Relaxed structures: Pb(111) on VN(001) (rock salt structure)

The metal film is strained to fit the substrate, and the learned potential PET-MAD placed it. DFT then relaxed the substrate's upper half and the film's two nearest planes, with the rest of the film rigid.

The interface (40 N, 32 Pb and 40 V atoms), relaxed in r2SCAN+rVV10:
112
Lattice="5.788 0 0 0 14.47 0 0 0 29.0902" pbc="T T F"
N 0.011 -0.001 5.5
N 2.905 -0.001 5.5
N 0.011 2.893 5.5
N 2.905 2.893 5.5
N 0.011 5.787 5.5
N 2.905 5.787 5.5
N 0.011 8.681 5.5
N 2.905 8.681 5.5
N 0.011 11.575 5.5
N 2.905 11.575 5.5
V 1.461 1.445 5.735
V 4.355 1.445 5.735
V 1.461 4.339 5.735
V 4.355 4.339 5.735
V 1.461 7.233 5.735
V 4.355 7.233 5.735
V 1.461 10.127 5.735
V 4.355 10.127 5.735
V 1.461 13.021 5.735
V 4.355 13.021 5.735
V 0 0 7.63
V 2.894 0 7.63
N 1.447 1.447 7.63
N 4.341 1.447 7.63
V 0 2.894 7.63
V 2.894 2.894 7.63
N 1.447 4.341 7.63
N 4.341 4.341 7.63
V 0 5.788 7.63
V 2.894 5.788 7.63
N 1.447 7.235 7.63
N 4.341 7.235 7.63
V 0 8.682 7.63
V 2.894 8.682 7.63
N 1.447 10.129 7.63
N 4.341 10.129 7.63
V 0 11.576 7.63
V 2.894 11.576 7.63
N 1.447 13.023 7.63
N 4.341 13.023 7.63
N 2.871 0.02 9.711
N 2.876 2.801 9.691
N 5.761 2.966 9.698
N 5.766 5.749 9.708
N 2.889 5.889 9.694
N 2.873 8.672 9.715
N 0.068 8.754 9.69
N 3.012 11.573 9.685
N 5.782 11.577 9.716
N 0.047 14.381 9.691
V 1.305 1.444 9.778
V 4.442 1.389 9.808
V 4.182 4.339 9.805
V 1.548 4.362 9.786
V 1.344 7.249 9.827
V 4.42 7.309 9.806
V 4.373 10.047 9.809
V 1.536 10.245 9.823
V 1.527 12.907 9.845
V 4.339 13.094 9.846
V 5.661 2.888 11.645
V 2.908 2.957 11.631
V 5.703 0.067 11.664
V 2.931 5.742 11.651
V 0.092 5.818 11.657
V 5.783 8.615 11.655
V 2.756 8.679 11.673
V 0.121 11.639 11.682
V 2.874 11.591 11.663
V 2.946 14.398 11.664
N 1.408 1.466 11.752
N 4.275 1.454 11.85
N 1.433 4.316 11.813
N 4.357 4.384 11.843
N 4.322 7.241 11.807
N 4.333 10.102 11.76
N 1.468 7.208 11.871
N 1.432 10.144 11.85
N 4.377 12.982 11.867
N 1.459 13.086 11.87
Pb 2.446 1.49 14.576
Pb 5.344 6.924 14.639
Pb 5.343 10.516 14.597
Pb 5.361 3.305 14.704
Pb 2.456 5.107 14.678
Pb 2.48 8.726 14.72
Pb 2.46 12.34 14.677
Pb 5.359 14.161 14.71
Pb 4.446 1.501 17.369
Pb 1.581 3.287 17.439
Pb 4.462 5.119 17.42
Pb 1.551 6.914 17.381
Pb 1.549 10.553 17.38
Pb 4.465 12.335 17.402
Pb 1.585 14.184 17.438
Pb 4.475 8.731 17.465
Pb 0.796 1.506 20.323
Pb 3.69 3.315 20.323
Pb 0.796 5.123 20.323
Pb 3.69 6.932 20.323
Pb 0.796 8.741 20.323
Pb 3.69 10.55 20.323
Pb 0.796 12.358 20.323
Pb 3.69 14.167 20.323
Pb 2.726 1.506 23.183
Pb 5.62 3.315 23.183
Pb 2.726 5.123 23.183
Pb 5.62 6.932 23.183
Pb 2.726 8.741 23.183
Pb 5.62 10.55 23.183
Pb 2.726 12.358 23.183
Pb 5.62 14.167 23.183

The substrate's slab alone (40 N and 40 V atoms), relaxed in r2SCAN+rVV10:
80
Lattice="5.788 0 0 0 14.47 0 0 0 29.0902" pbc="T T F"
N 0.011 -0.001 5.5
N 2.905 -0.001 5.5
N 0.011 2.893 5.5
N 2.905 2.893 5.5
N 0.011 5.787 5.5
N 2.905 5.787 5.5
N 0.011 8.681 5.5
N 2.905 8.681 5.5
N 0.011 11.575 5.5
N 2.905 11.575 5.5
V 1.461 1.445 5.735
V 4.355 1.445 5.735
V 1.461 4.339 5.735
V 4.355 4.339 5.735
V 1.461 7.233 5.735
V 4.355 7.233 5.735
V 1.461 10.127 5.735
V 4.355 10.127 5.735
V 1.461 13.021 5.735
V 4.355 13.021 5.735
V 0 0 7.63
V 2.894 0 7.63
N 1.447 1.447 7.63
N 4.341 1.447 7.63
V 0 2.894 7.63
V 2.894 2.894 7.63
N 1.447 4.341 7.63
N 4.341 4.341 7.63
V 0 5.788 7.63
V 2.894 5.788 7.63
N 1.447 7.235 7.63
N 4.341 7.235 7.63
V 0 8.682 7.63
V 2.894 8.682 7.63
N 1.447 10.129 7.63
N 4.341 10.129 7.63
V 0 11.576 7.63
V 2.894 11.576 7.63
N 1.447 13.023 7.63
N 4.341 13.023 7.63
N 2.874 0.022 9.711
N 2.88 2.788 9.691
N 5.756 2.973 9.697
N 5.764 5.735 9.707
N 2.891 5.897 9.698
N 2.869 8.66 9.714
N 0.074 8.758 9.682
N 3.02 11.572 9.677
N 5.784 11.578 9.717
N 0.051 14.373 9.687
V 1.297 1.442 9.756
V 4.444 1.391 9.807
V 1.56 4.349 9.768
V 4.168 4.338 9.806
V 1.338 7.242 9.821
V 4.435 7.31 9.801
V 4.361 10.042 9.783
V 1.542 10.239 9.812
V 1.536 12.905 9.843
V 4.337 13.093 9.841
V 5.713 0.067 11.623
V 5.698 2.866 11.607
V 2.919 2.95 11.602
V 0.023 5.822 11.62
V 2.926 5.752 11.617
V 5.763 8.611 11.617
V 2.789 8.674 11.633
V 0.114 11.621 11.643
V 2.859 11.589 11.62
V 2.943 14.405 11.632
N 1.417 1.462 11.773
N 1.438 4.319 11.827
N 4.339 10.111 11.777
N 4.282 1.449 11.908
N 4.357 4.367 11.889
N 1.448 7.205 11.905
N 4.312 7.246 11.871
N 1.432 10.13 11.893
N 4.372 12.983 11.903
N 1.458 13.079 11.913

The substrate's slab alone (40 N and 40 V atoms), relaxed in r2SCAN+rVV10:
80
Lattice="5.788 0 0 0 14.47 0 0 0 29.0902" pbc="T T F"
N 0.011 -0.001 5.5
N 2.905 -0.001 5.5
N 0.011 2.893 5.5
N 2.905 2.893 5.5
N 0.011 5.787 5.5
N 2.905 5.787 5.5
N 0.011 8.681 5.5
N 2.905 8.681 5.5
N 0.011 11.575 5.5
N 2.905 11.575 5.5
V 1.461 1.445 5.735
V 4.355 1.445 5.735
V 1.461 4.339 5.735
V 4.355 4.339 5.735
V 1.461 7.233 5.735
V 4.355 7.233 5.735
V 1.461 10.127 5.735
V 4.355 10.127 5.735
V 1.461 13.021 5.735
V 4.355 13.021 5.735
V 0 0 7.63
V 2.894 0 7.63
N 1.447 1.447 7.63
N 4.341 1.447 7.63
V 0 2.894 7.63
V 2.894 2.894 7.63
N 1.447 4.341 7.63
N 4.341 4.341 7.63
V 0 5.788 7.63
V 2.894 5.788 7.63
N 1.447 7.235 7.63
N 4.341 7.235 7.63
V 0 8.682 7.63
V 2.894 8.682 7.63
N 1.447 10.129 7.63
N 4.341 10.129 7.63
V 0 11.576 7.63
V 2.894 11.576 7.63
N 1.447 13.023 7.63
N 4.341 13.023 7.63
N 0.02 0.003 9.707
N 2.912 0.002 9.707
N 0.018 2.896 9.707
N 2.914 2.896 9.707
N 0.02 5.79 9.707
N 2.912 5.791 9.707
N 0.019 8.685 9.707
N 2.913 8.684 9.707
N 0.019 11.578 9.707
N 2.913 11.579 9.707
V 4.364 1.449 9.802
V 1.47 1.451 9.801
V 1.47 4.343 9.801
V 4.364 4.345 9.802
V 1.47 7.239 9.802
V 4.364 7.237 9.801
V 1.471 10.132 9.801
V 4.363 10.132 9.802
V 1.469 13.025 9.802
V 4.365 13.027 9.801
V 2.889 2.89 11.628
V 5.775 2.888 11.628
V 2.882 5.785 11.628
V 5.782 5.781 11.628
V 2.886 8.673 11.628
V 5.778 8.681 11.628
V 2.887 11.576 11.628
V 5.777 11.566 11.628
V 2.881 14.461 11.628
V 5.783 14.468 11.628
N 1.446 1.444 11.875
N 4.339 1.442 11.875
N 1.445 4.337 11.875
N 4.339 4.338 11.876
N 1.445 7.232 11.876
N 4.34 7.231 11.875
N 1.446 10.125 11.875
N 4.338 10.125 11.876
N 1.444 13.019 11.876
N 4.34 13.02 11.875

The strained film alone (32 Pb atoms), relaxed in r2SCAN+rVV10:
32
Lattice="5.788 0 0 0 14.47 0 0 0 29.0902" pbc="T T F"
Pb 2.277 1.512 13.94
Pb 5.171 3.321 13.94
Pb 2.277 5.13 13.94
Pb 5.171 6.939 13.94
Pb 2.277 8.747 13.94
Pb 5.171 10.556 13.94
Pb 2.277 12.365 13.94
Pb 5.171 14.174 13.94
Pb 4.278 1.511 16.654
Pb 1.384 3.32 16.654
Pb 4.278 5.129 16.654
Pb 1.384 6.938 16.654
Pb 4.278 8.746 16.654
Pb 1.384 10.555 16.654
Pb 4.278 12.364 16.654
Pb 1.384 14.173 16.654
Pb 0.617 1.512 19.562
Pb 3.511 3.321 19.562
Pb 0.617 5.13 19.562
Pb 3.511 6.938 19.562
Pb 0.617 8.747 19.562
Pb 3.511 10.556 19.562
Pb 0.617 12.365 19.562
Pb 3.511 14.173 19.562
Pb 2.547 1.512 22.423
Pb 5.441 3.321 22.423
Pb 2.547 5.13 22.423
Pb 5.441 6.938 22.423
Pb 2.547 8.747 22.423
Pb 5.441 10.556 22.423
Pb 2.547 12.365 22.423
Pb 5.441 14.173 22.423
